Relaxed structures from a DFT study of an adlayer of Al(CH3) on Al/Ir-terminated IrAl(110)

They can include metastable forms and reference structures, such as a clean host or a free molecule. Learned potentials proposed many of the starting structures, and made any amorphous part.

A slab (Al41C9H27Ir32), relaxed in rev-vdW-DF2 with the first 32 atoms held:
109
Lattice="10.4141 0 0 -3.4714 9.8185 0 0 0 25" pbc="T T F"
Ir 0.868 1.227 6
Al 3.471 1.227 6
Ir 6.075 1.227 6
Al 8.678 1.227 6
Al 0 3.682 6
Ir 2.603 3.682 6
Al 5.207 3.682 6
Ir 7.81 3.682 6
Ir -0.868 6.136 6
Al 1.736 6.136 6
Ir 4.339 6.136 6
Al 6.943 6.136 6
Al -1.736 8.591 6
Ir 0.868 8.591 6
Al 3.471 8.591 6
Ir 6.075 8.591 6
Al 0 0 8.126
Ir 2.603 0 8.126
Al 5.207 0 8.126
Ir 7.81 0 8.126
Ir -0.868 2.455 8.126
Al 1.736 2.455 8.126
Ir 4.339 2.455 8.126
Al 6.943 2.455 8.126
Al -1.736 4.909 8.126
Ir 0.868 4.909 8.126
Al 3.471 4.909 8.126
Ir 6.075 4.909 8.126
Ir -2.603 7.364 8.126
Al 0 7.364 8.126
Ir 2.603 7.364 8.126
Al 5.207 7.364 8.126
Al 3.454 1.23 10.228
Ir 6.073 1.22 10.239
Al 8.675 1.223 10.242
Al 0.005 3.686 10.248
Al 5.203 3.686 10.232
Al 6.947 6.132 10.242
Al -1.741 8.585 10.242
Ir 0.856 1.239 10.267
Ir 2.589 3.691 10.262
Ir 7.831 3.678 10.259
Ir -0.856 6.129 10.271
Al 1.752 6.144 10.268
Ir 4.339 6.15 10.284
Ir 0.879 8.575 10.258
Al 3.474 8.583 10.254
Ir 6.066 8.59 10.257
Al 5.16 0.014 12.275
Al 6.96 2.439 12.318
Al 6.931 9.813 12.336
Al 1.764 2.442 12.425
Ir 4.316 2.462 12.402
Al 3.467 4.889 12.385
Ir 6.079 4.869 12.422
Al 8.656 4.924 12.414
Al 0.004 7.374 12.366
Al 5.248 7.407 12.409
Ir -0.907 9.81 12.431
Ir 7.804 0.024 12.463
Ir -0.85 2.469 12.493
Ir 0.874 4.919 12.484
Ir 7.812 7.338 12.452
Ir 2.674 7.376 12.587
Al 5.401 3.507 14.337
Al 3.918 0.915 14.441
Al 8.761 1.127 14.414
Al -0.017 3.702 14.432
Al -1.861 8.677 14.391
Al 1.577 6.187 14.503
Al 6.641 6.322 14.498
Al 2.747 9.249 14.489
Al 4.104 6.992 14.814
H -0.64 6.721 15.659
H 0.43 8.159 15.683
H 2.391 4.664 15.806
C 0.393 7.061 15.828
C 3.156 5.457 15.946
H 2.045 1.742 15.966
H 4.077 4.849 15.993
C 3.114 1.564 16.149
C 5.987 2.957 16.15
H 8.098 4.888 16.105
H 7.063 3.142 16.239
C 7.418 5.739 16.243
H 5.802 1.88 16.293
C -2.368 8.929 16.283
C 8.946 1 16.375
C 0.057 3.821 16.414
C 3.293 8.524 16.377
H 0.986 0.167 16.531
H 3.55 2.514 16.482
H 7.099 8.422 16.512
H 9.868 1.465 16.732
H 7.985 6.527 16.748
H 5.507 9.769 16.68
H 0.824 3.143 16.82
H 0.29 4.83 16.77
H 4.173 8.027 16.831
H 2.395 8.082 16.821
H 3.378 9.55 16.764
H 8.111 1.483 16.903
H -0.901 3.536 16.869
H 6.631 5.418 16.942
H 0.602 6.887 16.897
H 3.196 0.853 16.985
H 5.502 3.482 16.986
H 2.992 5.848 16.961
H -1.597 8.52 16.951

A slab (Al41C9H27Ir32), relaxed in rev-vdW-DF2 with the first 32 atoms held:
109
Lattice="10.4141 0 0 -3.4714 9.8185 0 0 0 25" pbc="T T F"
Ir 0.868 1.227 6
Al 3.471 1.227 6
Ir 6.075 1.227 6
Al 8.678 1.227 6
Al 0 3.682 6
Ir 2.603 3.682 6
Al 5.207 3.682 6
Ir 7.81 3.682 6
Ir -0.868 6.136 6
Al 1.736 6.136 6
Ir 4.339 6.136 6
Al 6.943 6.136 6
Al -1.736 8.591 6
Ir 0.868 8.591 6
Al 3.471 8.591 6
Ir 6.075 8.591 6
Al 0 0 8.126
Ir 2.603 0 8.126
Al 5.207 0 8.126
Ir 7.81 0 8.126
Ir -0.868 2.455 8.126
Al 1.736 2.455 8.126
Ir 4.339 2.455 8.126
Al 6.943 2.455 8.126
Al -1.736 4.909 8.126
Ir 0.868 4.909 8.126
Al 3.471 4.909 8.126
Ir 6.075 4.909 8.126
Ir -2.603 7.364 8.126
Al 0 7.364 8.126
Ir 2.603 7.364 8.126
Al 5.207 7.364 8.126
Al 3.46 1.232 10.239
Al 8.66 1.242 10.222
Al -0.017 3.699 10.228
Ir 7.817 3.685 10.237
Al 1.718 6.154 10.245
Al -1.751 8.595 10.242
Al 3.448 8.602 10.241
Ir 6.072 8.602 10.248
Ir 0.852 1.24 10.264
Ir 6.058 1.245 10.261
Ir 2.592 3.682 10.251
Al 5.218 3.731 10.297
Ir -0.896 6.143 10.273
Al 6.898 6.113 10.299
Ir 4.317 6.153 10.301
Ir 0.85 8.607 10.273
Al 10.374 0.04 12.336
Al 1.676 2.49 12.348
Al 6.891 2.552 12.321
Al 5.17 0 12.403
Ir 7.761 0.059 12.43
Al 3.315 4.843 12.359
Al 8.509 4.944 12.368
Al -0.034 7.401 12.362
Al 5.222 7.538 12.363
Ir 2.541 0.034 12.486
Ir 4.308 2.409 12.458
Ir 9.486 2.512 12.455
Ir 0.798 4.941 12.455
Ir -2.596 7.386 12.497
Ir 2.561 7.377 12.493
Ir 5.727 5.123 12.814
Al 8.668 1.243 14.38
Al 3.289 1.356 14.406
Al -0.142 3.78 14.395
Al 5.433 3.378 14.464
Al 1.561 6.204 14.48
Al 4.23 6.288 14.543
Al -1.855 8.702 14.45
Al 3.501 8.725 14.512
Al 6.925 6.336 14.596
H -0.706 6.676 15.546
H 0.304 8.159 15.468
C 0.301 7.085 15.722
C 2.996 5.422 16.026
H 1.588 9.733 15.989
H 2.229 4.627 16.053
C 2.558 9.25 16.189
C 8.886 0.978 16.326
C 2.926 1.764 16.304
C 5.889 3 16.349
H 3.904 4.869 16.331
C -2.353 8.975 16.345
H 1.843 1.909 16.415
H 6.98 3.057 16.448
C -0.222 3.895 16.373
C 7.34 5.921 16.498
H 0.994 0.213 16.581
H 3.417 2.68 16.649
H 7.617 4.867 16.599
H 7.121 8.471 16.599
H 5.354 9.728 16.575
H 9.855 1.347 16.675
H 5.576 2.002 16.672
H -1.19 3.541 16.748
H -0.084 4.917 16.743
H 6.612 0.117 16.81
H 2.787 6.127 16.844
H 0.488 7.028 16.806
H 2.346 8.362 16.801
H 8.113 1.497 16.907
H 0.545 3.268 16.852
H -2.269 6.516 16.939
H 3.211 0.951 16.988
H -1.569 8.58 17.007
H 5.478 3.732 17.061
H 6.439 6.082 17.112

A slab (Al41C9H27Ir32), relaxed in rev-vdW-DF2 with the first 32 atoms held:
109
Lattice="10.4141 0 0 -3.4714 9.8185 0 0 0 25" pbc="T T F"
Ir 0.868 1.227 6
Al 3.471 1.227 6
Ir 6.075 1.227 6
Al 8.678 1.227 6
Al 0 3.682 6
Ir 2.603 3.682 6
Al 5.207 3.682 6
Ir 7.81 3.682 6
Ir -0.868 6.136 6
Al 1.736 6.136 6
Ir 4.339 6.136 6
Al 6.943 6.136 6
Al -1.736 8.591 6
Ir 0.868 8.591 6
Al 3.471 8.591 6
Ir 6.075 8.591 6
Al 0 0 8.126
Ir 2.603 0 8.126
Al 5.207 0 8.126
Ir 7.81 0 8.126
Ir -0.868 2.455 8.126
Al 1.736 2.455 8.126
Ir 4.339 2.455 8.126
Al 6.943 2.455 8.126
Al -1.736 4.909 8.126
Ir 0.868 4.909 8.126
Al 3.471 4.909 8.126
Ir 6.075 4.909 8.126
Ir -2.603 7.364 8.126
Al 0 7.364 8.126
Ir 2.603 7.364 8.126
Al 5.207 7.364 8.126
Ir 0.879 1.228 10.249
Al 3.492 1.214 10.222
Ir 6.076 1.234 10.237
Al 0.009 3.669 10.242
Al 5.23 3.672 10.228
Al 1.744 6.127 10.239
Al 6.966 6.125 10.245
Al -1.717 8.573 10.24
Al 8.672 1.177 10.3
Ir 2.622 3.671 10.264
Ir 7.827 3.657 10.273
Ir -0.847 6.125 10.273
Ir 4.343 6.126 10.252
Ir 0.891 8.581 10.262
Al 3.515 8.618 10.298
Ir 6.099 8.575 10.301
Al 1.789 2.429 12.335
Al 3.527 4.864 12.347
Al 1.846 9.801 12.32
Al 0.161 0.071 12.363
Al 7.034 2.306 12.367
Al -1.688 4.888 12.362
Al 5.198 7.194 12.36
Al 0.013 7.328 12.402
Ir -0.795 9.792 12.432
Ir 4.415 2.415 12.457
Ir -0.848 2.468 12.498
Ir 0.923 4.859 12.487
Ir 6.129 4.853 12.456
Ir -2.576 7.328 12.494
Ir 2.572 7.32 12.459
Ir 4.659 9.561 12.815
Al 3.495 1.22 14.383
Al 5.35 3.58 14.396
Al 1.92 6.006 14.406
Al 0.148 3.604 14.452
Al 7.068 5.994 14.48
Al 6.259 8.54 14.544
Al -1.617 8.663 14.512
Al 3.113 8.701 14.466
Al 8.874 1.275 14.598
H 8.268 4.014 15.546
H -1.084 5.46 15.468
C 8.319 5.1 15.722
C 5.855 7.086 16.027
H -0.034 7.191 15.995
H 5.364 6.096 16.056
C -0.81 7.949 16.191
C 3.174 1.338 16.33
C 0.571 3.226 16.346
C 2.429 5.8 16.304
H 5.028 7.755 16.328
C 5.49 3.542 16.375
H 2.923 4.826 16.416
C 2.606 9.002 16.352
H 5.769 0.232 16.454
C 8.346 1.528 16.5
H 2.187 0.925 16.58
H 7.261 1.433 16.606
H 0.409 2.172 16.602
H 1.609 3.459 16.582
H 3.131 6.567 16.646
H 3.201 2.374 16.679
H 5.479 2.51 16.748
H 6.408 4.011 16.743
H 1.768 8.375 16.674
H 8.204 5.256 16.806
H 6.588 7.128 16.846
H -1.579 7.457 16.804
H -0.356 8.727 16.811
H 3.921 0.781 16.909
H 8.635 2.488 16.939
H 4.645 4.056 16.857
H -0.06 3.835 17.009
H 1.568 5.803 16.989
H 8.805 0.737 17.116
H 3.433 8.856 17.064

A slab (Al42C10H30Ir32), relaxed in rev-vdW-DF2 with the first 32 atoms held:
114
Lattice="10.4141 0 0 -3.4714 9.8185 0 0 0 25" pbc="T T F"
Ir 0.868 1.227 6
Al 3.471 1.227 6
Ir 6.075 1.227 6
Al 8.678 1.227 6
Al 0 3.682 6
Ir 2.603 3.682 6
Al 5.207 3.682 6
Ir 7.81 3.682 6
Ir -0.868 6.136 6
Al 1.736 6.136 6
Ir 4.339 6.136 6
Al 6.943 6.136 6
Al -1.736 8.591 6
Ir 0.868 8.591 6
Al 3.471 8.591 6
Ir 6.075 8.591 6
Al 0 0 8.126
Ir 2.603 0 8.126
Al 5.207 0 8.126
Ir 7.81 0 8.126
Ir -0.868 2.455 8.126
Al 1.736 2.455 8.126
Ir 4.339 2.455 8.126
Al 6.943 2.455 8.126
Al -1.736 4.909 8.126
Ir 0.868 4.909 8.126
Al 3.471 4.909 8.126
Ir 6.075 4.909 8.126
Ir -2.603 7.364 8.126
Al 0 7.364 8.126
Ir 2.603 7.364 8.126
Al 5.207 7.364 8.126
Al 8.669 1.223 10.249
Al -0.006 3.688 10.233
Ir 2.631 3.698 10.245
Al 6.953 6.127 10.233
Al 1.733 6.152 10.235
Al 3.458 8.583 10.242
Ir 6.068 8.573 10.237
Ir 0.865 1.217 10.265
Al 3.469 1.238 10.276
Ir 6.059 1.236 10.281
Al 5.21 3.674 10.261
Ir 7.818 3.667 10.282
Ir 4.349 6.128 10.258
Ir -0.879 6.158 10.261
Al -1.728 8.602 10.257
Ir 0.846 8.616 10.281
Al 1.73 2.527 12.225
Al 5.23 7.346 12.342
Al 6.861 9.709 12.295
Al 6.895 2.465 12.38
Al -1.691 4.86 12.351
Ir 0.84 4.938 12.398
Al 3.496 4.95 12.356
Al 0.042 7.373 12.386
Al 1.719 9.814 12.352
Ir 9.558 2.364 12.543
Ir 6.118 4.923 12.462
Ir -2.556 7.348 12.472
Ir 2.61 7.367 12.462
Ir 4.309 9.796 12.46
Ir 2.493 0.069 12.644
Ir 4.315 2.441 12.632
Al 0.897 1.282 14.374
Al 8.402 1.321 14.44
Al 7.184 6.001 14.389
Al 3.61 8.444 14.445
Al 0.038 3.786 14.493
Al 4.994 4.187 14.528
Al 2.086 5.89 14.484
Al -1.566 8.383 14.49
Al 3.887 0.969 14.65
Al 2.628 3.294 14.583
H 1.564 8.588 15.234
H 6.167 0.233 15.285
C 1.728 9.616 15.59
H 6.857 9.021 15.798
C 0.051 0.285 15.92
H 6.5 2.218 15.878
H 5.536 7.542 15.905
C 7.519 1.882 16.123
C 4.527 7.927 16.121
H 9.495 0.646 16.299
C 7.706 5.709 16.26
C 3.179 1.903 16.412
H -1.637 5.898 16.361
C 1.748 6.24 16.439
C -1.029 8.246 16.389
C -0.088 3.611 16.508
C 5.025 4.383 16.534
H 7.508 4.673 16.55
H -0.316 7.428 16.524
H 8.039 2.727 16.587
H 2.647 2.816 16.732
H 0.749 5.912 16.743
H 3.997 7.144 16.672
H 1.722 9.611 16.689
H 0.725 0.435 16.777
H -0.289 2.574 16.797
H 5.29 5.421 16.763
H 1.874 7.276 16.772
H 4.656 8.777 16.808
H -0.529 9.146 16.757
H 2.572 1.102 16.853
H 7.422 1.092 16.883
H 4.14 1.932 16.949
H 0.88 3.873 16.952
H -0.841 4.239 16.998
H 4.03 4.227 16.961
H 2.462 5.629 17.014
H 7.186 6.361 16.977
H -1.885 8.051 17.044
H 5.726 3.733 17.073

A slab (Al42C10H30Ir32), relaxed in rev-vdW-DF2 with the first 32 atoms held:
114
Lattice="10.4141 0 0 -3.4714 9.8185 0 0 0 25" pbc="T T F"
Ir 0.868 1.227 6
Al 3.471 1.227 6
Ir 6.075 1.227 6
Al 8.678 1.227 6
Al 0 3.682 6
Ir 2.603 3.682 6
Al 5.207 3.682 6
Ir 7.81 3.682 6
Ir -0.868 6.136 6
Al 1.736 6.136 6
Ir 4.339 6.136 6
Al 6.943 6.136 6
Al -1.736 8.591 6
Ir 0.868 8.591 6
Al 3.471 8.591 6
Ir 6.075 8.591 6
Al 0 0 8.126
Ir 2.603 0 8.126
Al 5.207 0 8.126
Ir 7.81 0 8.126
Ir -0.868 2.455 8.126
Al 1.736 2.455 8.126
Ir 4.339 2.455 8.126
Al 6.943 2.455 8.126
Al -1.736 4.909 8.126
Ir 0.868 4.909 8.126
Al 3.471 4.909 8.126
Ir 6.075 4.909 8.126
Ir -2.603 7.364 8.126
Al 0 7.364 8.126
Ir 2.603 7.364 8.126
Al 5.207 7.364 8.126
Al 3.451 1.243 10.223
Al 5.171 3.689 10.246
Al 6.907 6.156 10.232
Al -1.752 8.616 10.232
Ir 0.872 8.6 10.232
Al 3.472 8.607 10.237
Ir 6.074 1.231 10.252
Ir 0.852 1.267 10.259
Al 8.687 1.272 10.293
Al -0.034 3.7 10.315
Ir 2.559 3.682 10.273
Ir 7.774 3.674 10.271
Al 1.699 6.118 10.278
Ir 4.319 6.135 10.28
Ir -0.875 6.157 10.26
Ir 6.068 8.615 10.268
Al 8.552 4.97 12.219
Al 5.128 0.059 12.334
Al 3.332 4.933 12.343
Al 0.005 7.516 12.337
Ir 2.556 0.039 12.404
Al 10.369 0.106 12.351
Al 6.793 2.411 12.399
Al 1.573 2.542 12.395
Ir 4.27 2.472 12.425
Ir 2.598 7.418 12.436
Al 5.174 7.406 12.371
Ir 7.814 0.016 12.481
Ir 5.99 4.932 12.529
Ir 7.77 7.401 12.467
Ir 0.614 5.13 12.832
Ir 9.248 2.632 12.9
Al 2.925 1.564 14.415
Al 4.882 3.77 14.406
Al -1.712 8.691 14.418
Al 3.194 8.799 14.356
Al -1.045 6.071 14.506
Al 1.997 6.208 14.528
Al 6.717 6.32 14.476
Al 8.635 1.02 14.647
Al 0.55 3.344 14.648
Al 7.864 3.897 14.644
H 0.607 0.885 15.433
H 6.529 9.219 15.365
C -2.902 9.622 15.654
H 5.725 0.769 15.818
H 1.186 9.184 15.762
C 2.229 9.492 15.902
H 4.988 7.41 16.059
H 3.04 3.887 16.164
C 4.118 4.09 16.184
C 5.963 6.916 16.216
C -0.911 7.301 16.167
C 3.066 1.257 16.403
H -0.315 8.198 16.391
C 7.162 3.495 16.485
H 4.255 5.123 16.501
C 2.182 6.486 16.491
C 8.386 0.699 16.613
C 0.333 3.533 16.635
H -0.329 6.492 16.644
H 2.892 0.218 16.703
H 6.454 2.679 16.653
H -1.852 7.356 16.725
H 6.595 7.634 16.748
H -2.821 9.516 16.743
H 4.044 1.537 16.803
H 3.205 6.767 16.772
H 1.537 7.294 16.841
H 4.957 9.44 16.825
H 2.307 1.858 16.922
H -0.363 4.329 16.943
H 6.742 4.411 16.916
H 5.787 6.08 16.902
H 2.548 9.212 16.911
H 7.462 1.079 17.047
H 8.077 3.258 17.048
H 4.548 3.448 16.96
H -0.042 2.596 17.068
H 1.294 3.737 17.126
H 1.927 5.584 17.057
H 9.223 1.153 17.159

A slab (Al42C10H30Ir32), relaxed in rev-vdW-DF2 with the first 32 atoms held:
114
Lattice="10.4141 0 0 -3.4714 9.8185 0 0 0 25" pbc="T T F"
Ir 0.868 1.227 6
Al 3.471 1.227 6
Ir 6.075 1.227 6
Al 8.678 1.227 6
Al 0 3.682 6
Ir 2.603 3.682 6
Al 5.207 3.682 6
Ir 7.81 3.682 6
Ir -0.868 6.136 6
Al 1.736 6.136 6
Ir 4.339 6.136 6
Al 6.943 6.136 6
Al -1.736 8.591 6
Ir 0.868 8.591 6
Al 3.471 8.591 6
Ir 6.075 8.591 6
Al 0 0 8.126
Ir 2.603 0 8.126
Al 5.207 0 8.126
Ir 7.81 0 8.126
Ir -0.868 2.455 8.126
Al 1.736 2.455 8.126
Ir 4.339 2.455 8.126
Al 6.943 2.455 8.126
Al -1.736 4.909 8.126
Ir 0.868 4.909 8.126
Al 3.471 4.909 8.126
Ir 6.075 4.909 8.126
Ir -2.603 7.364 8.126
Al 0 7.364 8.126
Ir 2.603 7.364 8.126
Al 5.207 7.364 8.126
Al 3.45 1.231 10.222
Ir 6.057 1.228 10.234
Al 5.199 3.71 10.242
Ir -0.851 6.116 10.245
Al 1.735 6.128 10.244
Al -1.755 8.588 10.232
Ir 0.858 8.581 10.212
Ir 0.83 1.231 10.27
Al 8.657 1.24 10.323
Al -0.022 3.659 10.303
Ir 2.59 3.684 10.265
Ir 7.831 3.703 10.256
Ir 4.351 6.151 10.273
Al 6.944 6.152 10.26
Al 3.476 8.625 10.279
Ir 6.053 8.626 10.293
Al 6.878 2.531 12.218
Al -0.055 7.401 12.348
Al 5.175 7.418 12.346
Al 1.611 9.74 12.318
Ir 2.579 0.03 12.383
Al 10.35 0.066 12.397
Al 1.666 2.456 12.355
Ir 4.318 2.452 12.43
Al 3.469 4.927 12.374
Al -1.71 5.039 12.442
Ir -2.575 7.382 12.408
Ir 2.536 7.359 12.4
Ir 0.887 4.883 12.504
Ir 6.116 4.914 12.523
Ir 7.539 0.134 12.717
Ir 9.326 2.625 12.87
Al 3.424 1.159 14.411
Al 6.135 1.306 14.45
Al 5.02 3.772 14.44
Al 1.529 6.377 14.369
Al 6.41 6.627 14.417
Al -2.121 8.891 14.391
Al 3.953 8.063 14.468
Al 9.177 0.742 14.584
Al 0.198 3.774 14.641
Al 7.655 3.466 14.711
H 2.189 3.086 15.264
H 1.165 1.606 15.437
C 2.161 2.043 15.618
H 3.131 4.729 15.92
H -0.363 6.634 15.999
C 0.693 6.929 16.041
C 5.021 0.763 16.088
C 4.139 4.328 16.127
H 0.733 8.022 16.067
H 0.909 9.719 16.309
C 6.779 6.679 16.365
C 3.623 7.817 16.425
C -1.726 9.027 16.356
H 5.994 0.441 16.508
C 9.024 0.658 16.574
C 0.243 4.047 16.612
H 4.695 5.125 16.624
H 7.824 6.431 16.577
H 3.428 6.76 16.643
H -0.847 9.63 16.598
H 4.702 1.611 16.707
H 2.308 2.076 16.706
C 7.601 3.739 16.701
H 6.599 7.689 16.748
H -1.579 8.055 16.826
H 4.006 3.515 16.854
H 1.259 4.319 16.929
H 2.788 8.382 16.852
H -2.563 9.52 16.866
H 5.867 9.485 16.918
H 8.011 0.822 16.968
H 6.542 3.75 16.994
H -0.439 4.811 16.988
H 6.158 5.998 16.953
H 1.124 6.554 16.976
H 4.528 8.082 16.982
H 9.689 1.389 17.054
H 8.047 2.839 17.141
H -0.006 3.103 17.112
H 8.085 4.604 17.156

A slab (Al42C10H30Ir32), relaxed in rev-vdW-DF2 with the first 32 atoms held:
114
Lattice="10.4141 0 0 -3.4714 9.8185 0 0 0 25" pbc="T T F"
Ir 0.868 1.227 6
Al 3.471 1.227 6
Ir 6.075 1.227 6
Al 8.678 1.227 6
Al 0 3.682 6
Ir 2.603 3.682 6
Al 5.207 3.682 6
Ir 7.81 3.682 6
Ir -0.868 6.136 6
Al 1.736 6.136 6
Ir 4.339 6.136 6
Al 6.943 6.136 6
Al -1.736 8.591 6
Ir 0.868 8.591 6
Al 3.471 8.591 6
Ir 6.075 8.591 6
Al 0 0 8.126
Ir 2.603 0 8.126
Al 5.207 0 8.126
Ir 7.81 0 8.126
Ir -0.868 2.455 8.126
Al 1.736 2.455 8.126
Ir 4.339 2.455 8.126
Al 6.943 2.455 8.126
Al -1.736 4.909 8.126
Ir 0.868 4.909 8.126
Al 3.471 4.909 8.126
Ir 6.075 4.909 8.126
Ir -2.603 7.364 8.126
Al 0 7.364 8.126
Ir 2.603 7.364 8.126
Al 5.207 7.364 8.126
Ir 6.057 1.202 10.242
Ir 7.828 3.707 10.242
Ir -0.865 6.14 10.223
Al 1.751 6.126 10.239
Al -1.751 8.602 10.239
Ir 0.865 8.587 10.223
Ir 0.845 1.248 10.282
Al 3.468 1.221 10.26
Al 8.668 1.235 10.275
Al 0.003 3.688 10.26
Ir 2.626 3.662 10.282
Al 5.218 3.674 10.275
Ir 4.366 6.122 10.282
Al 6.948 6.141 10.26
Al 3.467 8.586 10.26
Ir 6.049 8.606 10.282
Al 6.943 2.455 12.228
Al 0.001 7.364 12.319
Al 10.383 0.022 12.365
Al 1.736 2.455 12.364
Ir 0.883 4.942 12.427
Al 3.503 4.887 12.365
Al -1.649 5.032 12.401
Ir 2.579 7.339 12.428
Ir -2.577 7.389 12.427
Al 5.208 7.364 12.364
Al 1.649 9.695 12.399
Ir -0.883 9.787 12.427
Ir 7.675 0.045 12.55
Ir 4.427 2.341 12.549
Ir 9.458 2.567 12.55
Ir 6.211 4.863 12.55
Al 8.85 1.105 14.443
Al 5.036 3.801 14.443
Al 1.597 6.236 14.388
Al -1.595 8.493 14.387
Al 2.839 1.558 14.456
Al 0.63 3.354 14.453
Al 6.425 6.62 14.453
Al 3.995 8.105 14.456
Al 6.134 1.309 14.556
Al 7.75 3.595 14.563
C 9.793 0.445 16.023
H 0.414 0.8 15.976
H 3.061 4.132 15.978
C 4.101 4.471 16.024
H 4.094 5.564 15.98
H 6.347 9.169 15.978
C 1.279 6.476 16.305
C -1.26 8.271 16.304
C 2.923 1.423 16.441
C 0.531 3.513 16.434
C 6.61 6.579 16.433
C 3.84 8.139 16.441
C 5.956 1.056 16.528
C 7.907 3.815 16.543
H 0.295 6.094 16.582
H -1.285 7.215 16.578
H 1.307 7.536 16.562
H -0.271 8.656 16.561
H 3.563 0.619 16.798
H -0.116 4.319 16.77
H 7.588 6.243 16.768
H 2.868 8.468 16.799
H 5.366 0.22 16.909
H 6.974 0.965 16.932
H 1.929 1.254 16.867
H 5.528 1.985 16.932
H 3.3 2.352 16.876
H 0.155 2.589 16.881
H 8.328 2.879 16.934
H 1.521 3.694 16.866
H 6.883 3.898 16.935
H 5.869 5.911 16.881
H 2.026 5.96 16.92
H 4.02 7.147 16.867
H 6.445 7.572 16.867
H -1.997 8.797 16.921
H 4.587 8.809 16.876
H 9.38 0.733 17.002
H 4.51 4.174 17.002
H 8.491 4.643 16.95

A slab (Al43C11H33Ir32), relaxed in rev-vdW-DF2 with the first 32 atoms held:
119
Lattice="10.4141 0 0 -3.4714 9.8185 0 0 0 25" pbc="T T F"
Ir 0.868 1.227 6
Al 3.471 1.227 6
Ir 6.075 1.227 6
Al 8.678 1.227 6
Al 0 3.682 6
Ir 2.603 3.682 6
Al 5.207 3.682 6
Ir 7.81 3.682 6
Ir -0.868 6.136 6
Al 1.736 6.136 6
Ir 4.339 6.136 6
Al 6.943 6.136 6
Al -1.736 8.591 6
Ir 0.868 8.591 6
Al 3.471 8.591 6
Ir 6.075 8.591 6
Al 0 0 8.126
Ir 2.603 0 8.126
Al 5.207 0 8.126
Ir 7.81 0 8.126
Ir -0.868 2.455 8.126
Al 1.736 2.455 8.126
Ir 4.339 2.455 8.126
Al 6.943 2.455 8.126
Al -1.736 4.909 8.126
Ir 0.868 4.909 8.126
Al 3.471 4.909 8.126
Ir 6.075 4.909 8.126
Ir -2.603 7.364 8.126
Al 0 7.364 8.126
Ir 2.603 7.364 8.126
Al 5.207 7.364 8.126
Ir 0.854 1.243 10.207
Ir -0.88 6.174 10.201
Al -1.742 8.603 10.248
Ir 6.073 1.237 10.251
Al 3.462 1.267 10.28
Al 8.691 1.266 10.332
Al -0.019 3.71 10.274
Ir 2.562 3.683 10.255
Al 5.137 3.668 10.312
Ir 7.78 3.675 10.273
Al 1.699 6.125 10.305
Ir 4.329 6.139 10.27
Al 6.908 6.139 10.253
Ir 0.879 8.61 10.252
Al 3.489 8.62 10.277
Ir 6.078 8.603 10.26
Al -1.643 4.943 12.187
Al 5.145 0.073 12.309
Al 6.78 2.409 12.346
Al 1.39 2.499 12.345
Al 0.056 7.326 12.343
Ir 2.501 0.012 12.389
Al 10.373 0.098 12.354
Al 3.249 5.024 12.366
Ir 2.623 7.447 12.446
Al 5.162 7.425 12.396
Ir 5.997 4.887 12.531
Ir 7.794 7.324 12.465
Ir 7.884 0.049 12.558
Ir 3.93 2.603 12.752
Ir 9.213 2.583 13.121
Ir 0.657 4.796 13.481
Al 3.943 0.735 14.447
Al 7.633 3.969 14.431
Al -1.707 8.651 14.397
Al 2.894 9.105 14.395
Al 6.633 6.372 14.478
Al 2.438 3.502 14.633
Al 5.068 3.733 14.556
Al -1.167 6.07 14.581
Al 1.9 6.495 14.643
Al 8.726 0.887 14.82
H 0.513 0.797 15.126
H 6.494 9.067 15.26
Al -0.17 3.499 15.35
C -2.981 9.589 15.523
C 6.463 3.118 16.017
H 5.895 2.18 16.146
C 3.887 4.272 16.146
H 7.493 2.761 16.177
C -1.107 7.391 16.177
H 4.518 5.143 16.348
C 5.937 6.83 16.298
H 4.852 7.005 16.284
H 2.462 2.249 16.386
C 1.48 2.732 16.425
H 2.904 4.687 16.373
H -0.498 8.26 16.445
C 3.077 9.148 16.374
C 3.716 0.606 16.463
H -0.555 6.555 16.634
H -2.896 9.603 16.614
H 6.542 0.358 16.744
H 0.863 1.888 16.75
C 1.886 6.488 16.672
H -2.056 7.449 16.72
H 6.388 7.724 16.741
H 2.689 0.476 16.821
H 2.234 8.659 16.846
H 3.973 8.65 16.753
H 0.811 9.565 16.825
C 8.786 1.005 16.868
H 4.081 3.527 16.929
H 6.267 3.77 16.879
H 4.144 1.465 17.006
H 1.475 5.532 17.028
H 6.147 6.007 17.001
C -0.994 4.143 17.113
H 8.459 4.674 17.107
H 2.868 6.626 17.142
H 1.232 7.255 17.096
H 9.698 1.5 17.212
H 5.387 9.794 17.237
H 1.533 3.442 17.261
H 7.96 1.471 17.417
H -0.262 4.835 17.561
H -1.086 3.311 17.824
